Relaxed structures from a DFT study of the reaction Si-CH3 + HF → Si-F + CH4 of one molecule with one Si-CH3 bond in organosilicate glass (SiCOH) with one methyl group to each Si (modelled as Si22C22O33H66)

They can include metastable forms, forms that only their symmetry keeps from distorting, and reference structures, such as a clean host or a free molecule. Many lattices were held, and may come from another functional. Learned potentials proposed many of the starting structures, and made any amorphous part.

A cell of the film with the gas or its products, at a minimum along the reaction's path (22 C, 1 F, 67 H, 33 O and 22 Si atoms), relaxed in r2SCAN+rVV10:
145
Lattice="11.0894 -0.0019 -0.0105 -0.0254 12.0279 0.3979 -0.02 0.3939 12.4046" pbc="T T T"
C 5.814 2.027 0.126
H 0.964 1.728 0.21
C 0.787 2.801 0.333
O 1.28 7.044 0.283
H 10.831 2.928 0.614
O 5.547 4.824 0.573
O 6.13 7.347 0.951
H 6.177 1.84 1.141
O 3.475 3.289 1.126
Si 6.335 8.973 1.074
O 3.654 6.552 1.217
H 3.955 9.473 1.416
Si 5.203 6.13 1.489
Si 1.934 3.457 1.611
Si 2.078 6.542 1.616
H 8.886 2.461 1.821
H 9.347 4.173 1.791
H 10.04 7.109 1.841
O 7.723 9.229 1.907
O 1.622 5.02 1.962
C 4.875 9.695 1.969
H 7.671 3.71 2.114
H 4.96 10.783 2.061
H 10.545 12.003 2.072
H 8.511 6.279 2.156
H 0.818 10.885 2.175
C 8.716 3.435 2.295
C 9.272 6.927 2.597
H 0.905 0.401 2.655
H 1.987 8.689 2.801
C 0.227 11.605 2.752
H 7.418 12.014 2.845
O 1.768 2.633 3.003
H 4.771 9.28 2.978
C 1.772 7.646 3.054
Si 8.521 8.515 3.132
C 5.444 5.756 3.276
H 6.063 0.541 3.416
H 9.731 6.389 3.429
H 0.744 7.598 3.421
H 6.481 5.528 3.541
H 4.831 4.892 3.562
O 9.694 9.498 3.641
C 6.94 11.952 3.829
H 5.134 6.605 3.896
H 2.438 7.372 3.881
H 6.633 10.911 3.973
Si 9.08 3.342 4.101
Si 10.525 10.778 4.183
O 7.438 8.277 4.332
O 10.681 3.263 4.359
Si 1.155 2.889 4.495
O 8.333 2.061 4.738
Si 8.114 0.46 4.766
H 4.296 1.35 4.836
H 2.03 5.16 4.8
O 8.516 4.663 4.857
H 3.719 11.729 4.9
O 9.538 11.778 4.99
O 0.56 10.245 5.24
C 3.935 0.426 5.302
O 1.29 1.478 5.3
C 2.112 4.216 5.347
H 3.175 3.956 5.4
H 10.324 7.331 5.528
H 0.067 5.778 5.683
Si 7.307 8.119 5.945
C 10.39 6.413 6.122
H 4.867 7.987 6.095
Si 2.392 0.754 6.245
Si 8.781 5.509 6.219
H 5.426 9.675 6.151
H 1.739 7.864 6.324
H 4.72 12.073 6.33
H 1.766 4.378 6.374
O 7.55 6.569 6.382
C 5.638 8.656 6.491
O 8.481 9.04 6.595
O 7.453 12.095 6.606
Si 0.902 10.114 6.824
F 4.901 3.117 7.029
H 10.731 6.687 7.125
C 1.925 8.609 7.104
H 2.991 8.848 7.1
H 4.097 2.621 7.216
O 1.729 11.443 7.294
O 2.774 1.776 7.493
O 8.777 4.479 7.475
H 5.562 8.639 7.584
O 10.633 10.065 7.701
O 9.094 1.126 8.008
H 3.31 6.27 7.961
Si 9.152 9.499 7.99
H 4.703 5.186 8.063
H 1.674 8.154 8.066
Si 7.802 12.156 8.191
H 6.016 1.646 8.373
C 6.351 0.671 8.742
O 0.444 1.845 8.672
C 4.033 5.82 8.65
O 8.249 10.656 8.673
Si 2.012 2.117 8.926
O 9.198 8.24 8.992
H 5.501 11.986 9.026
Si 8.864 4.545 9.1
H 4.619 6.629 9.097
Si 10.017 1.686 9.22
O 2.249 3.689 9.231
H 6.501 4.064 9.527
O 9.901 5.741 9.494
H 6.805 5.801 9.496
O 9.472 3.149 9.664
H 3.227 8.689 9.686
H 6.57 0.757 9.811
C 7.209 4.841 9.834
Si 3.139 4.859 9.936
Si 9.902 7.258 10.074
C 2.739 1.019 10.212
O 0.366 7.728 10.232
H 3.822 1.176 10.265
H 2.536 12 10.339
C 9.975 0.531 10.659
O 2.146 5.836 10.784
C 3.019 8.587 10.755
H 10.335 11.575 10.768
H 7.246 4.861 10.928
H 8.953 0.388 11.028
O 4.134 4.122 10.99
Si 1.683 7.366 11.108
H 2.734 9.573 11.138
H 2.321 1.196 11.207
H 7.318 9.707 11.22
H 5.588 10.088 11.226
H 3.943 8.285 11.259
H 10.577 0.907 11.491
H 7.936 7.176 11.551
C 9.012 7.327 11.672
H 0.905 3.689 11.77
C 6.51 10.145 11.814
H 6.664 2.559 11.879
H 6.743 11.207 11.952
H 5.254 1.528 12.198
H 9.164 8.283 12.183
H 9.386 6.536 12.33
Si 4.696 3.897 12.497

A cell of the film with the gas or its products, at a minimum along the reaction's path (22 C, 1 F, 67 H, 33 O and 22 Si atoms), relaxed in r2SCAN+rVV10:
145
Lattice="11.0894 -0.0019 -0.0105 -0.0254 12.0279 0.3979 -0.02 0.3939 12.4046" pbc="T T T"
C 0.551 3.133 0.144
Si 4.61 3.506 0.12
C 5.622 1.982 0.297
H 10.6 3.198 0.458
H 4.034 9.628 0.49
O 5.475 4.791 0.63
O 6.21 7.293 0.875
Si 6.368 8.933 0.905
O 3.254 3.419 1.013
H 5.86 1.781 1.346
C 4.75 9.74 1.31
Si 1.712 3.694 1.449
O 3.739 6.628 1.408
Si 5.276 6.133 1.53
H 4.902 10.811 1.488
Si 2.136 6.758 1.564
O 1.494 5.278 1.784
H 10.744 0.287 1.86
H 9.165 2.58 2.069
H 9.473 4.327 2.08
H 9.865 7.268 2.113
O 7.456 9.307 2.069
H 4.297 9.318 2.209
H 0.721 10.93 2.221
H 7.825 3.711 2.297
H 8.349 6.427 2.414
C 8.879 3.529 2.538
H 7.314 0.358 2.604
H 1.952 8.895 2.731
H 1.14 0.312 2.831
O 1.446 2.87 2.824
C 9.083 7.103 2.857
C 0.302 11.701 2.876
C 1.701 7.857 2.969
H 0.64 7.819 3.228
C 5.643 5.813 3.307
Si 8.332 8.72 3.302
H 6.666 5.494 3.517
C 6.912 0.141 3.6
O 9.524 9.759 3.625
H 5.98 0.702 3.731
H 4.971 5.028 3.674
H 9.532 6.597 3.712
H 3.917 11.157 3.827
H 5.457 6.714 3.903
H 2.276 7.58 3.86
H 6.638 11.105 4.03
Si 10.465 10.916 4.251
Si 1.205 3.008 4.422
Si 9.149 3.437 4.359
H 4.642 9.622 4.366
O 7.344 8.612 4.604
H 2.897 9.926 4.603
C 3.888 10.379 4.59
O 10.731 3.285 4.707
H 2.093 5.295 4.69
Si 8.107 0.602 4.919
O 8.306 2.208 4.98
H 3.327 4.066 5.023
O 1.603 1.564 5.08
O 8.61 4.782 5.085
O 9.552 11.983 5.064
C 2.27 4.321 5.157
O 0.405 10.242 5.326
H 10.58 7.253 5.613
H 4.105 10.826 5.557
F 3.927 0.934 6.034
H 2.092 4.41 6.233
H 0.199 5.719 6.157
H 1.928 8.046 6.243
Si 7.421 8.34 6.207
Si 2.371 1.001 6.375
Si 8.861 5.657 6.426
C 10.521 6.464 6.37
O 7.666 6.761 6.493
H 5.029 8.245 6.718
O 8.706 9.171 6.772
O 7.502 12.151 6.753
H 5.652 9.901 6.903
Si 0.956 10.217 6.85
C 2.019 8.732 7.09
C 5.878 8.844 7.064
H 3.067 9.027 7.179
O 1.836 11.559 7.152
H 10.77 6.91 7.337
O 2.252 2.004 7.622
O 8.732 4.686 7.721
H 3.158 5.973 7.835
H 4.381 4.695 7.873
O 10.806 10.245 7.897
H 1.731 8.193 7.996
H 5.992 8.676 8.143
Si 9.324 9.671 8.181
H 5.561 1.276 8.319
O 8.694 1.395 8.377
Si 7.675 12.207 8.362
C 3.909 5.486 8.468
C 6.048 0.393 8.747
H 4.679 6.224 8.709
O 8.38 10.808 8.833
H 5.369 11.561 8.963
O 0.072 1.962 9.072
Si 1.668 2.178 9.134
O 9.366 8.437 9.223
Si 8.8 4.856 9.34
H 3.65 8.425 9.434
Si 9.633 1.917 9.595
O 1.987 3.706 9.569
H 6.971 6.461 9.631
O 10.005 5.905 9.671
H 6.129 0.538 9.829
H 6.388 4.791 9.753
O 9.166 3.419 9.998
Si 3.116 4.797 9.98
C 7.207 5.464 10.023
O 0.665 7.826 10.112
C 2.465 0.943 10.248
H 3.555 1.035 10.212
Si 10.175 7.429 10.208
H 2.173 11.959 10.317
C 3.391 8.592 10.483
H 3.169 9.657 10.609
O 4.207 4.074 10.95
O 2.387 5.955 10.861
H 6.245 9.696 10.876
Si 1.986 7.526 11.009
C 9.478 0.812 11.064
H 7.226 5.528 11.116
H 4.27 8.35 11.091
H 9.656 11.799 11.191
H 2.15 1.051 11.291
H 7.927 9.526 11.381
H 8.467 0.856 11.483
H 0.631 4.112 11.631
C 6.957 9.929 11.676
H 7.056 11.019 11.708
H 10.173 1.1 11.857
C 9.579 7.524 11.939
H 8.503 7.343 12.02
H 6.545 2.486 12.153
H 5.071 1.506 12.3
H 0.735 2.479 12.303
H 9.805 8.489 12.402
H 10.092 6.749 12.519
O 1.575 7.785 12.566

A cell of the film after the reaction, with the volatile product taken out (21 C, 1 F, 63 H, 33 O and 22 Si atoms), relaxed in r2SCAN+rVV10:
140
Lattice="11.0894 -0.0019 -0.0105 -0.0254 12.0279 0.3979 -0.02 0.3939 12.4046" pbc="T T T"
H 0.909 1.935 0.13
Si 4.679 3.616 0.167
C 5.773 2.142 0.274
C 0.746 3.01 0.257
O 1.335 7.233 0.295
H 10.78 3.153 0.486
O 5.512 4.943 0.629
O 6.128 7.461 0.99
Si 6.32 9.091 1.116
O 3.407 3.443 1.168
H 6.116 1.997 1.303
O 3.654 6.688 1.325
H 3.932 9.599 1.42
Si 1.848 3.626 1.592
Si 5.204 6.252 1.551
H 10.627 0.053 1.675
Si 2.066 6.704 1.655
H 9.14 2.578 1.959
H 9.577 4.299 1.995
O 1.559 5.189 1.962
H 9.997 7.186 1.957
O 7.689 9.353 1.979
C 4.846 9.807 1.988
H 4.936 10.893 2.101
H 7.886 3.807 2.178
H 8.442 6.391 2.221
H 0.831 10.915 2.198
C 8.919 3.542 2.432
H 7.207 0.188 2.545
H 0.969 0.438 2.661
C 9.201 7.025 2.688
C 0.264 11.663 2.762
H 1.988 8.833 2.877
O 1.595 2.781 2.956
H 4.724 9.381 2.991
C 1.725 7.794 3.095
Si 8.484 8.635 3.202
C 5.487 5.874 3.332
H 0.679 7.774 3.413
H 9.621 6.478 3.534
H 4.856 5.027 3.627
H 6.523 5.615 3.57
H 5.909 0.573 3.703
O 9.687 9.595 3.68
H 2.341 7.479 3.946
H 5.215 6.731 3.958
C 6.823 12.055 3.965
H 6.604 10.988 4.069
Si 10.519 10.886 4.197
Si 9.139 3.414 4.258
O 7.415 8.436 4.421
Si 1.201 2.953 4.526
O 10.709 3.253 4.652
Si 8.088 0.558 4.816
O 8.276 2.167 4.813
H 2.101 5.229 4.806
O 9.521 11.927 4.935
O 8.57 4.747 4.99
O 1.52 1.515 5.228
H 3.272 3.997 5.309
C 2.211 4.272 5.328
O 0.521 10.365 5.293
H 10.418 7.342 5.562
F 3.863 0.537 5.755
H 0.124 5.802 5.939
Si 7.331 8.254 6.034
H 4.896 8.146 6.233
Si 8.807 5.622 6.338
C 10.433 6.493 6.256
H 5.473 9.825 6.349
Si 2.435 0.868 6.381
H 1.931 4.41 6.377
O 7.583 6.697 6.439
H 1.707 7.955 6.356
C 5.682 8.79 6.64
O 8.529 9.158 6.667
O 7.526 12.157 6.68
Si 0.907 10.22 6.861
C 1.927 8.709 7.116
H 2.991 8.952 7.061
H 10.718 6.872 7.241
O 1.767 11.53 7.323
O 2.695 1.898 7.593
O 8.744 4.623 7.617
H 5.631 8.729 7.734
O 10.661 10.2 7.776
H 3.302 6.172 7.905
H 4.683 5.081 8.088
H 1.718 8.27 8.096
Si 9.185 9.62 8.068
O 9.035 1.259 8.155
H 5.902 1.659 8.303
Si 7.794 12.245 8.273
C 4.022 5.768 8.627
C 6.273 0.722 8.733
O 0.405 1.881 8.845
O 8.273 10.759 8.77
Si 1.979 2.193 9.037
H 4.633 6.6 8.992
H 5.464 11.996 9.001
O 9.241 8.353 9.06
Si 8.881 4.686 9.239
Si 9.968 1.793 9.373
O 2.163 3.769 9.376
H 6.819 5.946 9.64
O 9.943 5.866 9.608
H 3.339 8.756 9.685
H 6.425 0.872 9.807
O 9.474 3.283 9.791
H 6.536 4.208 9.764
Si 3.129 4.921 9.996
C 7.244 5.007 10.009
Si 9.973 7.398 10.147
O 0.446 7.859 10.237
C 2.761 1.101 10.3
H 3.837 1.296 10.343
H 2.595 12.081 10.412
C 9.855 0.66 10.825
O 2.219 5.977 10.838
C 3.115 8.701 10.755
O 4.146 4.196 11.04
H 10.172 11.682 10.952
H 7.307 5.074 11.1
Si 1.757 7.513 11.129
H 2.848 9.707 11.095
H 8.825 0.571 11.186
H 5.623 10.19 11.247
H 2.351 1.242 11.304
H 4.024 8.395 11.282
H 7.354 9.823 11.286
H 10.467 1.017 11.658
H 0.917 3.9 11.706
H 8.055 7.368 11.687
C 9.136 7.511 11.77
C 6.529 10.257 11.858
H 6.635 2.655 12.04
H 6.751 11.322 11.996
H 9.314 8.473 12.26
H 5.223 1.628 12.37
H 9.524 6.726 12.426

A cell of the film after the reaction, with the volatile product taken out (21 C, 1 F, 63 H, 33 O and 22 Si atoms), relaxed in r2SCAN+rVV10:
140
Lattice="11.0894 -0.0019 -0.0105 -0.0254 12.0279 0.3979 -0.02 0.3939 12.4046" pbc="T T T"
H 0.959 1.909 0.144
C 5.798 2.139 0.248
Si 4.705 3.618 0.167
C 0.775 2.979 0.286
O 1.328 7.206 0.293
H 10.811 3.095 0.538
O 5.543 4.938 0.635
O 6.125 7.469 0.977
Si 6.315 9.098 1.108
O 3.44 3.439 1.175
H 6.146 1.976 1.272
O 3.659 6.668 1.294
H 3.93 9.619 1.4
Si 5.211 6.253 1.542
Si 1.883 3.609 1.61
Si 2.075 6.686 1.648
H 9.089 2.582 1.936
H 10.014 7.213 1.946
H 9.554 4.294 1.959
O 1.577 5.171 1.974
O 7.683 9.355 1.972
C 4.84 9.815 1.979
H 4.937 10.898 2.102
H 10.632 12.062 2.07
H 7.859 3.83 2.176
H 8.472 6.394 2.215
H 0.863 10.9 2.213
C 8.893 3.55 2.412
H 7.248 0.176 2.543
H 0.991 0.428 2.667
C 9.221 7.04 2.679
C 0.29 11.65 2.767
H 2.051 8.817 2.859
O 1.656 2.766 2.98
H 4.706 9.381 2.977
C 1.752 7.788 3.082
Si 8.482 8.639 3.195
C 5.48 5.892 3.329
H 0.705 7.805 3.391
H 9.652 6.503 3.526
H 4.875 5.024 3.618
H 6.521 5.669 3.582
H 5.946 0.581 3.689
O 9.668 9.616 3.679
H 5.171 6.74 3.949
H 2.352 7.461 3.94
C 6.857 12.055 3.963
H 6.631 10.99 4.075
Si 9.143 3.425 4.234
Si 10.529 10.884 4.198
O 7.412 8.419 4.41
Si 1.211 2.953 4.534
O 10.72 3.274 4.603
Si 8.117 0.566 4.817
O 8.296 2.176 4.808
H 2.105 5.224 4.837
O 9.555 11.945 4.94
O 8.579 4.756 4.972
O 1.488 1.515 5.255
O 0.519 10.334 5.292
H 3.268 3.995 5.363
C 2.206 4.268 5.36
H 10.392 7.396 5.597
F 3.831 0.525 5.755
H 0.117 5.846 5.862
Si 7.313 8.238 6.023
C 10.432 6.511 6.241
H 4.878 8.1 6.202
Si 8.814 5.623 6.325
H 1.741 7.953 6.338
H 5.433 9.788 6.31
Si 2.409 0.854 6.395
H 1.902 4.404 6.403
O 7.577 6.683 6.435
C 5.653 8.757 6.61
O 8.496 9.154 6.667
O 7.555 12.165 6.681
Si 0.895 10.196 6.863
C 1.925 8.692 7.123
H 2.987 8.948 7.11
H 10.745 6.836 7.237
O 1.741 11.513 7.328
O 2.682 1.867 7.617
O 8.766 4.616 7.599
H 5.594 8.702 7.703
O 10.644 10.172 7.769
H 3.282 6.178 7.918
H 4.634 5.044 8.052
H 1.69 8.228 8.084
Si 9.165 9.603 8.065
O 9.06 1.234 8.175
H 5.92 1.668 8.284
Si 7.808 12.239 8.277
C 4.007 5.744 8.615
C 6.285 0.733 8.725
O 8.262 10.745 8.773
O 0.416 1.833 8.92
H 4.65 6.552 8.977
H 5.473 12.009 9
Si 1.991 2.157 9.073
O 9.223 8.332 9.052
Si 8.887 4.678 9.223
Si 9.966 1.777 9.409
O 2.17 3.735 9.405
O 9.948 5.855 9.604
H 6.845 5.965 9.637
H 6.524 4.23 9.707
H 3.337 8.73 9.681
H 6.437 0.895 9.797
O 9.477 3.278 9.786
Si 3.126 4.907 9.998
C 7.246 5.005 9.981
Si 9.964 7.387 10.143
O 0.434 7.857 10.239
C 2.798 1.07 10.323
H 3.879 1.245 10.337
H 2.606 12.05 10.448
C 3.107 8.684 10.749
O 2.203 5.964 10.823
C 9.8 0.674 10.879
O 4.158 4.213 11.047
H 10.07 11.678 11.027
H 7.302 5.041 11.074
Si 1.747 7.499 11.125
H 2.839 9.693 11.08
H 8.766 0.641 11.241
H 5.62 10.181 11.236
H 2.415 1.224 11.336
H 4.014 8.384 11.284
H 7.357 9.845 11.284
H 10.428 1.019 11.704
H 0.916 3.883 11.737
H 8.043 7.342 11.676
C 9.121 7.499 11.762
C 6.522 10.266 11.851
H 6.657 2.661 12.011
H 6.723 11.335 11.987
H 9.285 8.468 12.243
H 5.244 1.633 12.331
H 9.517 6.726 12.427

A cell of the film after the gas was taken out (22 C, 66 H, 33 O and 22 Si atoms), relaxed in r2SCAN+rVV10:
143
Lattice="11.0894 -0.0019 -0.0105 -0.0254 12.0279 0.3979 -0.02 0.3939 12.4046" pbc="T T T"
C 5.804 2.026 0.221
Si 4.703 3.5 0.171
H 0.96 1.729 0.286
O 1.304 7.077 0.314
C 0.782 2.803 0.392
O 5.539 4.825 0.636
H 10.823 2.934 0.66
O 6.128 7.353 0.982
Si 6.326 8.981 1.096
H 6.174 1.853 1.236
O 3.462 3.306 1.205
O 3.655 6.562 1.283
H 3.944 9.517 1.391
Si 5.205 6.141 1.54
Si 1.914 3.478 1.673
Si 2.075 6.564 1.659
H 8.943 2.496 1.901
H 9.408 4.207 1.888
H 10.024 7.12 1.929
O 7.7 9.245 1.949
O 1.598 5.046 1.997
C 4.856 9.711 1.967
H 4.961 10.796 2.08
H 10.583 12.028 2.123
H 7.724 3.746 2.175
H 8.485 6.303 2.223
H 0.843 10.895 2.228
C 8.766 3.468 2.375
H 0.94 0.404 2.719
C 9.242 6.949 2.674
H 1.979 8.712 2.841
C 0.256 11.618 2.806
H 7.428 12.026 2.886
H 4.722 9.283 2.968
O 1.739 2.67 3.072
C 1.76 7.67 3.094
Si 8.499 8.55 3.183
C 5.461 5.788 3.33
H 6.073 0.545 3.463
H 9.685 6.415 3.517
H 0.731 7.625 3.457
H 4.83 4.941 3.63
H 6.495 5.54 3.587
O 9.677 9.537 3.667
H 5.176 6.652 3.941
H 2.421 7.395 3.925
C 6.954 11.96 3.872
H 6.651 10.918 4.014
Si 9.091 3.361 4.188
Si 10.534 10.793 4.226
O 7.421 8.338 4.393
O 10.683 3.279 4.49
Si 1.161 2.893 4.582
Si 8.127 0.471 4.808
O 8.321 2.076 4.792
O 8.501 4.67 4.947
H 2.08 5.156 4.902
H 4.356 1.462 4.993
O 9.559 11.809 5.031
H 3.788 11.864 4.957
O 0.549 10.225 5.283
C 3.987 0.514 5.403
O 1.315 1.473 5.359
C 2.132 4.206 5.444
H 3.187 3.916 5.51
H 10.34 7.329 5.602
H 0.057 5.761 5.759
Si 7.317 8.168 6.007
C 10.393 6.411 6.198
H 4.88 8.059 6.182
Si 2.424 0.786 6.337
Si 8.769 5.536 6.297
H 5.452 9.74 6.282
O 7.547 6.612 6.428
H 1.727 7.85 6.36
H 4.759 12.124 6.422
H 1.778 4.365 6.468
C 5.661 8.71 6.589
O 8.513 9.07 6.646
O 7.467 12.101 6.647
Si 0.922 10.116 6.862
C 1.915 8.588 7.145
H 2.984 8.818 7.149
H 10.742 6.682 7.199
O 1.789 11.419 7.303
O 2.717 1.767 7.606
O 8.724 4.527 7.57
H 5.599 8.662 7.682
O 10.657 10.109 7.753
H 3.261 6.068 7.935
Si 9.18 9.537 8.042
O 9.005 1.185 8.115
H 4.626 4.953 8.083
H 1.654 8.133 8.104
Si 7.769 12.166 8.241
H 5.842 1.542 8.306
C 3.984 5.643 8.64
C 6.255 0.621 8.733
O 8.259 10.682 8.724
O 0.39 1.764 8.803
Si 1.967 2.05 9.026
H 4.612 6.459 9.011
O 9.23 8.281 9.047
H 5.463 11.871 9.049
Si 8.863 4.592 9.193
Si 9.954 1.702 9.33
O 2.15 3.619 9.406
H 6.802 5.846 9.634
O 9.911 5.783 9.559
O 9.475 3.197 9.745
H 6.514 4.106 9.714
H 3.299 8.63 9.706
H 6.441 0.793 9.798
Si 3.097 4.79 10.011
C 7.227 4.895 9.973
Si 9.942 7.303 10.128
C 2.697 0.937 10.304
O 0.415 7.752 10.257
H 3.776 1.107 10.377
H 2.516 11.922 10.4
C 9.825 0.578 10.788
O 2.167 5.841 10.837
C 3.086 8.562 10.777
H 10.124 11.593 10.923
O 4.128 4.098 11.063
H 7.3 4.934 11.065
Si 1.722 7.378 11.144
H 2.827 9.564 11.133
H 8.796 0.51 11.158
H 5.608 10.059 11.231
H 2.262 1.077 11.297
H 4 8.247 11.292
H 7.345 9.715 11.257
H 10.45 0.934 11.613
H 8.002 7.248 11.64
C 9.081 7.395 11.74
H 0.909 3.674 11.823
C 6.519 10.141 11.833
H 6.65 2.554 11.969
H 6.727 11.209 11.964
H 9.247 8.355 12.239
H 5.245 1.521 12.307
H 9.462 6.608 12.398

A cell of the film with the gas or its products, at a minimum along the reaction's path (22 C, 1 F, 67 H, 33 O and 22 Si atoms), relaxed in r2SCAN+rVV10:
145
Lattice="11.7805 -0.0868 0.4694 -0.0951 12.0112 -0.5051 0.4679 -0.5009 11.1745" pbc="T T T"
O 1.099 5.609 -0.017
O 0.874 10.683 0.266
C 10.506 0.221 0.635
H 10.974 1.21 0.628
Si 2.565 5.714 0.691
H 7.871 9.274 0.744
Si 2.453 10.798 0.659
H 2.709 1.244 1.001
O 2.845 7.271 1.036
H 5.522 8.943 0.96
C 8.764 8.751 1.099
H 7.324 11.771 1.059
O 7.25 2.737 1.215
H 10.256 3.639 1.194
H 9.313 5.131 1.237
H 8.431 7.856 1.637
H 10.194 0.005 1.663
C 3.056 0.468 1.688
H 4.149 0.525 1.702
C 9.611 4.258 1.828
H 5.697 7.388 1.781
H 9.273 9.409 1.806
C 5.284 8.399 1.88
O 2.743 9.76 1.874
H 2.489 3.626 1.989
H 0.753 1.671 2.143
Si 3.453 8.312 2.142
C 2.655 4.684 2.206
H 6.098 0.533 2.443
H 6.489 10.89 2.359
C 6.953 -0.143 2.55
Si 8.13 3.34 2.454
H 3.66 4.752 2.636
H 2.703 0.699 2.694
H 10.226 4.627 2.656
H 5.798 8.888 2.713
C 0.167 2.154 2.926
H 6.742 5.311 2.941
H 0.434 3.213 2.955
H 1.939 5 2.971
H 10.891 2 3.126
H 11.299 9.116 3.069
O 8.635 2.04 3.326
C 7.04 4.412 3.495
O 9.314 11.61 3.477
Si 8.112 0.569 3.779
H 6.132 3.874 3.785
F 4.046 2.612 3.876
C 3.033 7.786 3.865
H 9.821 8.53 3.859
H 1.951 7.675 3.998
C 10.72 9.137 3.999
H 3.169 2.351 4.149
H 3.506 6.832 4.119
H 3.422 11.041 4.293
H 7.546 4.73 4.413
Si 10.343 10.867 4.503
O 11.742 11.704 4.524
Si 0.387 1.377 4.568
H 3.385 8.53 4.59
H 4.8 0.245 4.693
H 11.32 8.661 4.782
H 7.555 8.917 4.887
H 0.479 4.941 5.02
O 1.951 1.556 5.054
H 4.057 4.799 5.122
O 7.338 0.715 5.207
H 6.699 10.4 5.333
C 4.111 -0.254 5.379
H 1.344 9.875 5.393
H 4.6 11.207 5.616
C 7.197 9.513 5.736
C 0.997 4.999 5.984
H 5.385 5.563 6.013
H 1.651 5.876 5.957
O 9.669 10.919 5.996
O 11.171 2.001 6.086
H 1.621 4.105 6.086
C 4.466 4.977 6.12
Si 2.986 0.947 6.2
H 7.684 6.594 6.342
H 6.454 8.913 6.269
O 6.278 2.847 6.371
C 1.148 9.576 6.427
Si 7.24 1.569 6.57
H 1.518 8.556 6.557
H 3.75 5.568 6.696
O 3.717 2.252 6.812
Si 8.613 9.992 6.825
O 8.698 2.047 7.031
Si 4.865 3.396 6.969
H 11.843 9.472 7.042
H 8.257 5.17 7.221
C 7.971 6.22 7.331
O 9.426 8.684 7.318
O 2.118 0.228 7.367
Si 10.253 2.322 7.381
O 10.367 3.924 7.627
Si 1.935 10.773 7.583
O 6.565 0.632 7.711
O 10.812 6.514 7.655
Si 11.519 5.052 7.787
H 5.13 7.902 7.775
H 7.09 6.263 7.978
Si 9.379 7.211 7.998
O 3.449 10.296 7.964
O 8.115 10.816 8.143
H 1.412 7.809 8.506
O 5.033 3.673 8.561
H 10.718 0.294 8.664
C 10.802 1.37 8.844
O 0.371 4.963 8.811
H 2.809 6.749 8.79
C 5.341 8.277 8.781
H 7.771 3.757 8.936
H 6.428 8.357 8.896
O 1.08 10.981 8.942
Si 7.034 -0.151 9.056
H 11.848 1.586 9.084
Si 4.538 9.909 9.109
H 2.207 2.768 9.209
O 5.663 11.086 9.152
C 1.952 7.24 9.267
H 4.991 7.523 9.494
H 3.095 1.288 9.598
O 9.28 7.399 9.612
H 10.191 1.611 9.717
C 2.896 2.312 9.928
Si 4.448 3.301 10.033
C 8.017 3.743 10.001
Si 0.827 5.983 10.003
H 2.335 7.938 10.014
H 9.108 3.737 10.094
O 7.604 0.888 10.151
H 7.653 4.686 10.43
O 11.199 9.087 10.356
O 3.816 9.851 10.552
Si 12.038 10.428 10.732
O 5.6 2.477 10.836
O 4.167 4.717 10.797
Si 10.282 7.826 10.829
H 2.372 2.272 10.889
Si 7.222 2.319 10.856
O 11.286 6.579 11.139
H 10.082 -0.239 11.177
